Relaxed structures: Pmc21 AlGaN2(100) [wurtzite (11-20)] on P-62m CaP(10-10)

3 cells of AlGaN2(100) on 2 of CaP(10-10), with [010] along [0001]; the film is strained by +5.0% and −0.1% in the plane and −1.3% along its normal. The learned potential PET-MAD placed the film on the substrate, for up to three pairs of terminations. DFT then relaxed up to 6 Å on each side of the interface, with the rest of the substrate held and the rest of the film rigid, and the same atoms of each slab alone.

The interface (36 Al, 48 Ca, 36 Ga, 72 N and 48 P atoms), relaxed in r2SCAN+rVV10:
240
Lattice="5.7042 0 0 0 15.2519 0 0 0 57.6" pbc="T T F"
Ca 2.852 5.466 7.234
Ca 2.852 13.092 7.234
P 1.105 7.566 7.268
P 4.591 7.575 7.266
P 1.105 15.192 7.268
P 4.591 15.201 7.266
Ca 0.001 2.434 7.509
Ca 0.001 10.06 7.509
Ca 2.852 1.046 9.401
P 1.726 3.79 9.354
P 3.979 3.786 9.351
Ca 2.852 8.672 9.401
P 1.726 11.416 9.354
P 3.979 11.412 9.351
Ca 5.702 6.144 9.47
Ca 5.702 13.77 9.47
Ca 0 2.622 11.464
Ca 0 10.248 11.464
P 1.147 0 11.614
P 4.557 0 11.614
P 1.147 7.626 11.614
P 4.557 7.626 11.614
Ca 2.852 5.176 11.773
Ca 2.852 12.802 11.773
Ca 2.852 1.363 13.656
Ca 2.852 8.989 13.656
P 1.147 3.813 13.815
P 4.557 3.813 13.815
P 1.147 11.439 13.815
P 4.557 11.439 13.815
Ca 0 6.451 13.982
Ca 0 14.077 13.982
P 1.734 0 16.017
P 3.97 0 16.017
Ca 0 2.349 16.017
Ca 2.852 4.9 16.017
P 1.734 7.626 16.017
P 3.97 7.626 16.017
Ca 0 9.975 16.017
Ca 2.852 12.526 16.017
Ca 0 6.451 18.051
Ca 0 14.077 18.051
P 1.147 3.813 18.218
P 4.557 3.813 18.218
P 1.147 11.439 18.218
P 4.557 11.439 18.218
Ca 2.852 1.363 18.377
Ca 2.852 8.989 18.377
Ca 2.852 5.176 20.26
Ca 2.852 12.802 20.26
P 1.147 0 20.419
P 4.557 0 20.419
P 1.147 7.626 20.419
P 4.557 7.626 20.419
Ca 0 2.638 20.586
Ca 0 10.264 20.586
Ca 2.852 1.087 22.621
P 1.734 3.813 22.621
P 3.97 3.813 22.621
Ca 0 6.162 22.621
Ca 2.852 8.713 22.621
P 1.734 11.439 22.621
P 3.97 11.439 22.621
Ca 0 13.788 22.621
Ca 0 2.638 24.655
Ca 0 10.264 24.655
P 1.147 0 24.822
P 4.557 0 24.822
P 1.147 7.626 24.822
P 4.557 7.626 24.822
Ca 2.852 5.176 24.982
Ca 2.852 12.802 24.982
Ca 2.787 1.351 26.811
Ca 2.918 8.976 26.811
P 1.17 3.805 26.988
P 4.546 3.876 26.982
P 4.535 11.431 26.988
P 1.158 11.502 26.981
Ca 0.096 6.429 27.223
Ca 5.609 14.055 27.223
Ca 5.585 2.223 28.932
Ca 0.12 9.849 28.933
P 1.935 7.62 29.128
P 3.77 15.246 29.128
Ca 2.998 4.947 29.335
P 4.154 7.598 29.289
Ca 2.708 12.573 29.334
P 1.551 15.224 29.289
P 0.757 4.389 31.163
P 4.949 12.015 31.163
Ca 2.245 1.926 31.307
Ca 3.461 9.553 31.307
P 5.023 2.732 31.477
Ca 0.419 7.152 31.531
P 0.683 10.357 31.477
Ca 5.286 14.778 31.53
Ga 1.954 4.445 33.343
Ga 3.752 12.071 33.343
N 3.93 0.136 33.385
N 1.776 7.762 33.385
N 2.126 2.544 33.549
N 3.711 5.235 33.499
N 3.58 10.17 33.549
N 1.995 12.861 33.5
Ga 3.989 2.088 33.55
Ga 1.717 9.714 33.55
Ga 3.472 7.027 33.737
Ga 2.234 14.653 33.737
N 0.932 0.145 34.944
Al 4.78 4.608 34.92
N 0.886 5.216 34.884
Al 0.873 7.109 34.932
N 4.773 7.771 34.944
Al 0.925 12.233 34.92
N 4.82 12.842 34.884
Al 4.832 14.735 34.932
Al 1.058 2.05 34.968
N 4.962 2.714 35.046
Al 4.648 9.676 34.968
N 0.744 10.34 35.046
N 3.848 0.069 36.485
Ga 3.845 2.053 36.529
N 1.947 2.616 36.549
Ga 1.912 4.586 36.471
N 3.824 5.156 36.516
N 1.858 7.695 36.485
Ga 1.861 9.678 36.529
N 3.759 10.242 36.55
Ga 3.793 12.212 36.471
N 1.882 12.782 36.516
Ga 3.772 7.111 36.557
Ga 1.934 14.737 36.557
N 0.89 5.219 38.039
N 4.817 12.847 38.038
N 0.889 0.142 38.054
Al 0.956 2.05 38.062
N 4.844 2.679 38.078
Al 4.773 4.58 38.058
Al 0.934 7.119 38.054
N 4.817 7.77 38.054
Al 4.75 9.679 38.063
N 0.863 10.302 38.079
Al 0.932 12.203 38.057
Al 4.772 14.748 38.055
N 3.815 0.078 39.606
Ga 3.802 2.049 39.607
N 1.89 2.606 39.607
Ga 1.906 4.581 39.606
N 3.815 5.162 39.606
Ga 3.802 7.133 39.607
N 1.89 7.69 39.607
Ga 1.906 9.665 39.606
N 3.815 10.246 39.606
Ga 3.802 12.217 39.607
N 1.89 12.774 39.607
Ga 1.906 14.748 39.606
N 0.892 0.127 41.156
Al 0.942 2.035 41.157
N 4.828 2.682 41.157
Al 4.768 4.586 41.156
N 0.892 5.211 41.156
Al 0.942 7.119 41.157
N 4.828 7.766 41.157
Al 4.768 9.67 41.156
N 0.892 10.295 41.156
Al 0.942 12.203 41.157
N 4.828 12.85 41.157
Al 4.768 14.754 41.156
N 3.815 0.078 42.706
Ga 3.802 2.049 42.707
N 1.89 2.606 42.707
Ga 1.906 4.581 42.706
N 3.815 5.162 42.706
Ga 3.802 7.133 42.707
N 1.89 7.69 42.707
Ga 1.906 9.665 42.706
N 3.815 10.246 42.706
Ga 3.802 12.217 42.707
N 1.89 12.774 42.707
Ga 1.906 14.748 42.706
N 0.892 0.127 44.256
Al 0.942 2.035 44.258
N 4.828 2.682 44.258
Al 4.768 4.586 44.257
N 0.892 5.211 44.256
Al 0.942 7.119 44.258
N 4.828 7.766 44.258
Al 4.768 9.67 44.257
N 0.892 10.295 44.256
Al 0.942 12.203 44.258
N 4.828 12.85 44.258
Al 4.768 14.754 44.257
N 3.815 0.073 45.803
Ga 3.805 2.045 45.804
N 1.899 2.612 45.803
Ga 1.91 4.584 45.805
N 3.815 5.157 45.803
Ga 3.805 7.129 45.804
N 1.899 7.696 45.803
Ga 1.91 9.668 45.805
N 3.815 10.241 45.803
Ga 3.805 12.213 45.804
N 1.899 12.78 45.803
Ga 1.91 14.752 45.805
Al 0.94 2.037 47.329
Al 4.774 4.579 47.327
Al 0.94 7.121 47.329
Al 4.774 9.663 47.327
Al 0.94 12.205 47.329
Al 4.774 14.747 47.327
N 0.897 0.128 47.355
N 4.817 2.671 47.354
N 0.897 5.212 47.355
N 4.817 7.755 47.354
N 0.897 10.296 47.355
N 4.817 12.839 47.354
N 3.813 0.08 48.911
N 1.901 2.621 48.913
N 3.813 5.164 48.911
N 1.901 7.705 48.913
N 3.813 10.248 48.911
N 1.901 12.789 48.913
Ga 3.787 2.047 48.959
Ga 1.926 4.59 48.962
Ga 3.787 7.131 48.959
Ga 1.926 9.674 48.962
Ga 3.787 12.216 48.959
Ga 1.926 14.758 48.962
Al 0.742 1.941 50.208
Al 4.969 4.484 50.206
Al 0.742 7.025 50.208
Al 4.969 9.568 50.206
Al 0.742 12.109 50.208
Al 4.969 14.651 50.206
N 0.875 0.177 50.413
N 4.838 2.72 50.411
N 0.875 5.261 50.413
N 4.838 7.804 50.411
N 0.875 10.345 50.413
N 4.838 12.888 50.411

The strained slab of Pmc21 AlGaN2(100) [wurtzite (11-20)] alone (36 Al, 36 Ga and 72 N atoms), relaxed in r2SCAN+rVV10:
144
Lattice="5.7042 0 0 0 15.2519 0 0 0 30.24" pbc="T T F"
N 3.788 0.151 6.65
N 1.918 2.693 6.65
N 3.788 5.236 6.65
N 1.918 7.777 6.65
N 3.788 10.319 6.65
N 1.918 12.861 6.65
Ga 3.616 1.969 6.815
Ga 2.09 4.511 6.814
Ga 3.616 7.053 6.814
Ga 2.09 9.595 6.814
Ga 3.616 12.137 6.814
Ga 2.091 14.679 6.814
N 0.878 0.178 8.119
Al 0.925 2.076 8.091
N 4.828 2.72 8.119
Al 4.781 4.619 8.091
N 0.878 5.262 8.119
Al 0.925 7.16 8.091
N 4.828 7.804 8.119
Al 4.781 9.703 8.091
N 0.878 10.346 8.119
Al 0.925 12.244 8.091
N 4.828 12.888 8.119
Al 4.781 14.786 8.091
N 3.823 0.097 9.693
Ga 3.797 2.069 9.703
N 1.884 2.639 9.693
Ga 1.91 4.611 9.703
N 3.823 5.181 9.693
Ga 3.797 7.153 9.703
N 1.884 7.723 9.693
Ga 1.91 9.694 9.703
N 3.823 10.265 9.693
Ga 3.796 12.237 9.703
N 1.883 12.807 9.693
Ga 1.91 14.778 9.703
N 0.883 0.164 11.237
Al 0.94 2.067 11.233
N 4.825 2.708 11.236
Al 4.768 4.612 11.234
N 0.883 5.247 11.237
Al 0.94 7.151 11.233
N 4.825 7.792 11.236
Al 4.768 9.696 11.234
N 0.883 10.332 11.237
Al 0.94 12.235 11.233
N 4.825 12.876 11.236
Al 4.768 14.78 11.234
N 3.815 0.106 12.783
Ga 3.803 2.077 12.784
N 1.891 2.634 12.784
Ga 1.907 4.609 12.783
N 3.815 5.19 12.783
Ga 3.803 7.161 12.784
N 1.891 7.718 12.784
Ga 1.907 9.693 12.783
N 3.815 10.274 12.783
Ga 3.803 12.245 12.784
N 1.891 12.802 12.784
Ga 1.907 14.777 12.783
N 0.893 0.155 14.333
Al 0.942 2.063 14.334
N 4.829 2.71 14.334
Al 4.769 4.614 14.334
N 0.893 5.239 14.333
Al 0.942 7.147 14.334
N 4.829 7.794 14.334
Al 4.769 9.698 14.334
N 0.893 10.323 14.333
Al 0.942 12.231 14.334
N 4.829 12.878 14.334
Al 4.769 14.782 14.334
N 3.815 0.106 15.884
Ga 3.803 2.077 15.885
N 1.891 2.634 15.885
Ga 1.907 4.609 15.884
N 3.815 5.19 15.884
Ga 3.803 7.161 15.885
N 1.891 7.718 15.885
Ga 1.907 9.693 15.884
N 3.815 10.274 15.884
Ga 3.803 12.245 15.885
N 1.891 12.802 15.885
Ga 1.907 14.777 15.884
N 0.893 0.155 17.434
Al 0.942 2.063 17.435
N 4.829 2.71 17.435
Al 4.769 4.614 17.434
N 0.893 5.239 17.434
Al 0.942 7.147 17.435
N 4.829 7.794 17.435
Al 4.769 9.698 17.434
N 0.893 10.323 17.434
Al 0.942 12.231 17.435
N 4.829 12.878 17.435
Al 4.769 14.782 17.434
N 3.816 0.101 18.98
Ga 3.805 2.073 18.981
N 1.9 2.64 18.98
Ga 1.911 4.612 18.983
N 3.816 5.185 18.98
Ga 3.805 7.157 18.981
N 1.9 7.724 18.98
Ga 1.911 9.696 18.983
N 3.816 10.269 18.98
Ga 3.805 12.241 18.981
N 1.9 12.808 18.98
Ga 1.911 14.78 18.983
N 0.898 0.156 20.532
Al 0.941 2.065 20.506
N 4.818 2.699 20.532
Al 4.775 4.607 20.505
N 0.898 5.24 20.532
Al 0.941 7.149 20.506
N 4.818 7.783 20.532
Al 4.775 9.691 20.505
N 0.898 10.324 20.532
Al 0.941 12.233 20.506
N 4.818 12.867 20.532
Al 4.775 14.775 20.505
N 3.813 0.108 22.089
Ga 3.788 2.075 22.137
N 1.901 2.649 22.091
Ga 1.927 4.618 22.139
N 3.813 5.192 22.089
Ga 3.788 7.16 22.137
N 1.901 7.733 22.091
Ga 1.927 9.702 22.139
N 3.813 10.276 22.089
Ga 3.788 12.243 22.137
N 1.901 12.817 22.091
Ga 1.927 14.786 22.139
Al 0.743 1.969 23.385
Al 4.97 4.511 23.383
Al 0.743 7.053 23.385
Al 4.97 9.595 23.383
Al 0.743 12.137 23.385
Al 4.97 14.679 23.383
N 0.875 0.205 23.591
N 4.839 2.748 23.589
N 0.875 5.289 23.591
N 4.839 7.832 23.589
N 0.875 10.373 23.591
N 4.839 12.916 23.589

The interface (36 Al, 48 Ca, 36 Ga, 72 N and 48 P atoms), relaxed in r2SCAN+rVV10:
240
Lattice="5.7042 0 0 0 15.2519 0 0 0 57.6" pbc="T T F"
Ca 2.852 5.466 7.227
Ca 2.852 13.092 7.227
P 1.105 7.566 7.261
P 4.591 7.575 7.26
P 1.105 15.192 7.261
P 4.591 15.201 7.26
Ca 0.001 2.434 7.503
Ca 0.001 10.06 7.503
P 1.726 3.79 9.348
P 3.979 3.786 9.344
P 1.726 11.416 9.348
P 3.979 11.412 9.344
Ca 2.852 1.046 9.395
Ca 2.852 8.672 9.395
Ca 5.702 6.144 9.464
Ca 5.702 13.77 9.464
Ca 0 2.622 11.458
Ca 0 10.248 11.458
P 1.147 0 11.607
P 4.557 0 11.607
P 1.147 7.626 11.607
P 4.557 7.626 11.607
Ca 2.852 5.176 11.767
Ca 2.852 12.802 11.767
Ca 2.852 1.363 13.65
Ca 2.852 8.989 13.65
P 1.147 3.813 13.809
P 4.557 3.813 13.809
P 1.147 11.439 13.809
P 4.557 11.439 13.809
Ca 0 6.451 13.976
Ca 0 14.077 13.976
P 1.734 0 16.01
P 3.97 0 16.01
Ca 0 2.349 16.01
Ca 2.852 4.9 16.01
P 1.734 7.626 16.01
P 3.97 7.626 16.01
Ca 0 9.975 16.01
Ca 2.852 12.526 16.01
Ca 0 6.451 18.045
Ca 0 14.077 18.045
P 1.147 3.813 18.212
P 4.557 3.813 18.212
P 1.147 11.439 18.212
P 4.557 11.439 18.212
Ca 2.852 1.363 18.371
Ca 2.852 8.989 18.371
Ca 2.852 5.176 20.254
Ca 2.852 12.802 20.254
P 1.147 0 20.413
P 4.557 0 20.413
P 1.147 7.626 20.413
P 4.557 7.626 20.413
Ca 0 2.638 20.58
Ca 0 10.264 20.58
Ca 2.852 1.087 22.615
P 1.734 3.813 22.615
P 3.97 3.813 22.615
Ca 0 6.162 22.615
Ca 2.852 8.713 22.615
P 1.734 11.439 22.615
P 3.97 11.439 22.615
Ca 0 13.788 22.615
Ca 0 2.638 24.649
Ca 0 10.264 24.649
P 1.147 0 24.816
P 4.557 0 24.816
P 1.147 7.626 24.816
P 4.557 7.626 24.816
Ca 2.852 5.176 24.976
Ca 2.852 12.802 24.976
Ca 2.746 1.399 26.805
Ca 2.959 9.025 26.805
P 4.542 3.84 27.036
P 1.164 11.467 27.035
P 1.129 3.796 27.054
P 4.577 11.422 27.055
Ca 0.114 6.456 27.172
Ca 5.592 14.082 27.172
P 3.652 0.069 29.081
P 2.055 7.695 29.08
Ca 2.934 4.991 29.195
P 4.278 7.615 29.223
Ca 2.772 12.617 29.196
P 1.429 15.242 29.222
Ca 5.458 2.329 29.28
Ca 0.249 9.954 29.279
P 1.04 4.006 31.151
P 4.669 11.631 31.151
Ca 0.579 6.796 31.28
Ca 5.131 14.42 31.279
Ca 2.332 1.468 31.517
Ca 3.376 9.094 31.518
P 4.576 4.269 31.778
P 1.133 11.892 31.777
Al 4.854 1.585 33.302
Al 0.857 9.21 33.303
N 0.974 0.937 33.406
N 4.816 3.568 33.418
N 4.737 8.562 33.406
N 0.894 11.194 33.417
Al 0.898 4.318 33.518
Al 4.812 11.944 33.518
N 0.8 6.141 33.593
N 4.911 13.767 33.593
Al 4.804 6.763 33.74
Al 0.906 14.39 33.742
Ga 1.953 1.649 34.935
Ga 3.758 9.274 34.935
N 3.865 1.135 34.973
N 1.884 3.622 34.955
Ga 3.766 4.189 34.976
Ga 1.861 6.809 35.01
N 1.846 8.761 34.974
N 3.826 11.247 34.954
Ga 1.945 11.815 34.974
Ga 3.85 14.435 35.011
N 3.726 6.148 35.083
N 1.984 13.774 35.083
N 0.917 1.036 36.523
Al 4.796 1.679 36.522
N 4.825 3.584 36.514
Al 0.937 4.228 36.534
N 4.795 8.661 36.523
Al 0.915 9.306 36.523
N 0.887 11.212 36.513
Al 4.774 11.852 36.534
N 0.862 6.128 36.579
Al 4.749 6.756 36.599
N 4.849 13.752 36.579
Al 0.962 14.384 36.599
N 3.828 1.113 38.08
Ga 1.919 1.681 38.078
N 1.894 3.65 38.078
Ga 3.802 4.214 38.084
N 3.797 6.184 38.117
Ga 1.898 6.772 38.096
N 1.882 8.743 38.082
Ga 3.793 9.303 38.08
N 3.816 11.272 38.076
Ga 1.909 11.844 38.082
N 1.913 13.813 38.119
Ga 3.814 14.394 38.098
N 0.89 1.052 39.636
Al 4.766 1.677 39.636
N 4.825 3.581 39.637
Al 0.939 4.229 39.637
N 0.89 6.136 39.636
Al 4.766 6.761 39.636
N 4.825 8.665 39.637
Al 0.939 9.312 39.637
N 0.89 11.22 39.636
Al 4.766 11.845 39.636
N 4.825 13.749 39.637
Al 0.939 14.396 39.637
N 3.812 1.101 41.186
Ga 1.903 1.683 41.186
N 1.888 3.657 41.188
Ga 3.8 4.214 41.187
N 3.812 6.186 41.186
Ga 1.903 6.767 41.186
N 1.888 8.741 41.188
Ga 3.8 9.298 41.187
N 3.812 11.27 41.186
Ga 1.903 11.851 41.186
N 1.888 13.825 41.188
Ga 3.8 14.382 41.187
N 0.89 1.052 42.736
Al 4.766 1.677 42.737
N 4.825 3.581 42.738
Al 0.939 4.229 42.738
N 0.89 6.136 42.736
Al 4.766 6.761 42.737
N 4.825 8.665 42.738
Al 0.939 9.312 42.738
N 0.89 11.22 42.736
Al 4.766 11.845 42.737
N 4.825 13.749 42.738
Al 0.939 14.396 42.738
N 3.812 1.101 44.287
Ga 1.903 1.683 44.287
N 1.888 3.657 44.288
Ga 3.8 4.214 44.288
N 3.812 6.186 44.287
Ga 1.903 6.767 44.287
N 1.888 8.741 44.288
Ga 3.8 9.298 44.288
N 3.812 11.27 44.287
Ga 1.903 11.851 44.287
N 1.888 13.825 44.288
Ga 3.8 14.382 44.288
N 0.88 1.046 45.834
Al 4.766 1.68 45.832
N 4.821 3.584 45.836
Al 0.936 4.226 45.834
N 0.88 6.13 45.834
Al 4.766 6.764 45.832
N 4.821 8.668 45.836
Al 0.936 9.31 45.834
N 0.88 11.214 45.834
Al 4.766 11.848 45.832
N 4.821 13.752 45.836
Al 0.936 14.394 45.834
N 3.823 1.11 47.383
Ga 1.907 1.679 47.358
N 1.877 3.654 47.383
Ga 3.793 4.22 47.359
N 3.823 6.194 47.383
Ga 1.907 6.763 47.358
N 1.877 8.738 47.383
Ga 3.793 9.304 47.359
N 3.823 11.278 47.383
Ga 1.907 11.847 47.358
N 1.877 13.822 47.383
Ga 3.793 14.388 47.359
N 0.88 1.036 48.953
Al 4.785 1.677 48.974
N 4.819 3.578 48.954
Al 0.917 4.219 48.975
N 0.88 6.12 48.953
Al 4.785 6.761 48.974
N 4.819 8.662 48.954
Al 0.917 9.303 48.975
N 0.88 11.204 48.953
Al 4.785 11.845 48.974
N 4.819 13.746 48.954
Al 0.917 14.387 48.975
Ga 2.098 1.786 50.243
Ga 3.602 4.328 50.243
Ga 2.098 6.87 50.243
Ga 3.602 9.412 50.243
Ga 2.098 11.954 50.243
Ga 3.602 14.496 50.243
N 3.792 1.058 50.421
N 1.906 3.601 50.422
N 3.792 6.142 50.421
N 1.906 8.685 50.422
N 3.792 11.226 50.421
N 1.906 13.769 50.422

The strained slab of Pmc21 AlGaN2(100) [wurtzite (11-20)] alone (36 Al, 36 Ga and 72 N atoms), relaxed in r2SCAN+rVV10:
144
Lattice="5.7042 0 0 0 15.2519 0 0 0 30.24" pbc="T T F"
N 0.877 1.112 6.643
N 4.839 3.654 6.643
N 0.877 6.196 6.643
N 4.839 8.738 6.643
N 0.877 11.28 6.642
N 4.839 13.822 6.643
Al 4.969 1.887 6.844
Al 0.748 4.43 6.844
Al 4.969 6.971 6.844
Al 0.747 9.514 6.843
Al 4.969 12.056 6.844
Al 0.747 14.598 6.844
Ga 1.926 1.782 8.1
Ga 3.791 4.324 8.1
Ga 1.925 6.866 8.1
Ga 3.791 9.408 8.1
N 3.814 11.377 8.15
Ga 1.925 11.95 8.1
Ga 3.791 14.492 8.1
N 3.815 1.209 8.15
N 1.902 3.751 8.15
N 3.814 6.293 8.15
N 1.902 8.835 8.15
N 1.902 13.919 8.15
N 0.896 1.156 9.707
Al 4.774 1.791 9.73
N 4.82 3.698 9.708
Al 0.942 4.333 9.73
N 0.896 6.24 9.707
Al 4.774 6.875 9.73
N 4.82 8.782 9.708
Al 0.942 9.417 9.73
N 0.896 11.324 9.707
Al 4.774 11.959 9.729
N 4.82 13.866 9.708
Al 0.942 14.501 9.73
N 3.814 1.216 11.26
Ga 1.909 1.791 11.252
N 1.9 3.76 11.262
Ga 3.806 4.329 11.254
N 3.814 6.299 11.26
Ga 1.909 6.875 11.252
N 1.9 8.844 11.262
Ga 3.806 9.413 11.254
N 3.814 11.383 11.26
Ga 1.909 11.959 11.252
N 1.9 13.928 11.262
Ga 3.807 14.497 11.254
N 0.891 1.162 12.805
Al 4.768 1.787 12.805
N 4.827 3.691 12.806
Al 0.941 4.338 12.806
N 0.891 6.246 12.805
Al 4.768 6.871 12.805
N 4.827 8.775 12.806
Al 0.941 9.422 12.806
N 0.891 11.33 12.805
Al 4.768 11.955 12.805
N 4.827 13.859 12.806
Al 0.941 14.506 12.806
N 3.814 1.211 14.355
Ga 1.905 1.792 14.355
N 1.889 3.767 14.356
Ga 3.802 4.324 14.356
N 3.814 6.295 14.355
Ga 1.905 6.876 14.355
N 1.889 8.851 14.356
Ga 3.802 9.408 14.356
N 3.814 11.379 14.355
Ga 1.905 11.96 14.355
N 1.889 13.935 14.356
Ga 3.802 14.492 14.356
N 0.891 1.162 15.905
Al 4.768 1.787 15.906
N 4.827 3.691 15.907
Al 0.941 4.338 15.906
N 0.891 6.246 15.905
Al 4.768 6.871 15.906
N 4.827 8.775 15.907
Al 0.941 9.422 15.906
N 0.891 11.33 15.905
Al 4.768 11.955 15.906
N 4.827 13.859 15.907
Al 0.941 14.506 15.906
N 3.814 1.211 17.456
Ga 1.905 1.792 17.456
N 1.889 3.767 17.457
Ga 3.802 4.324 17.457
N 3.814 6.295 17.456
Ga 1.905 6.876 17.456
N 1.889 8.851 17.457
Ga 3.802 9.408 17.457
N 3.814 11.379 17.456
Ga 1.905 11.96 17.456
N 1.889 13.935 17.457
Ga 3.802 14.492 17.457
N 0.882 1.156 19.003
Al 4.767 1.79 19.001
N 4.822 3.694 19.005
Al 0.937 4.336 19.003
N 0.882 6.24 19.003
Al 4.767 6.874 19.001
N 4.822 8.778 19.005
Al 0.937 9.42 19.003
N 0.882 11.324 19.003
Al 4.767 11.958 19.001
N 4.822 13.862 19.005
Al 0.937 14.504 19.003
Ga 1.909 1.788 20.526
Ga 3.794 4.33 20.527
Ga 1.909 6.872 20.526
Ga 3.794 9.414 20.527
Ga 1.909 11.956 20.526
Ga 3.794 14.498 20.527
N 3.825 1.22 20.551
N 1.879 3.764 20.552
N 3.825 6.304 20.551
N 1.879 8.848 20.552
N 3.825 11.388 20.551
N 1.879 13.932 20.552
N 0.882 1.146 22.122
Al 4.787 1.787 22.143
N 4.821 3.688 22.123
Al 0.918 4.329 22.144
N 0.882 6.23 22.122
Al 4.787 6.871 22.143
N 4.821 8.772 22.123
Al 0.918 9.413 22.144
N 0.882 11.314 22.122
Al 4.787 11.955 22.143
N 4.821 13.856 22.123
Al 0.918 14.497 22.144
Ga 2.099 1.896 23.411
Ga 3.603 4.438 23.412
Ga 2.099 6.98 23.411
Ga 3.603 9.522 23.412
Ga 2.099 12.064 23.411
Ga 3.603 14.606 23.412
N 3.794 1.168 23.589
N 1.908 3.711 23.591
N 3.794 6.252 23.589
N 1.908 8.794 23.591
N 3.794 11.336 23.589
N 1.908 13.879 23.591
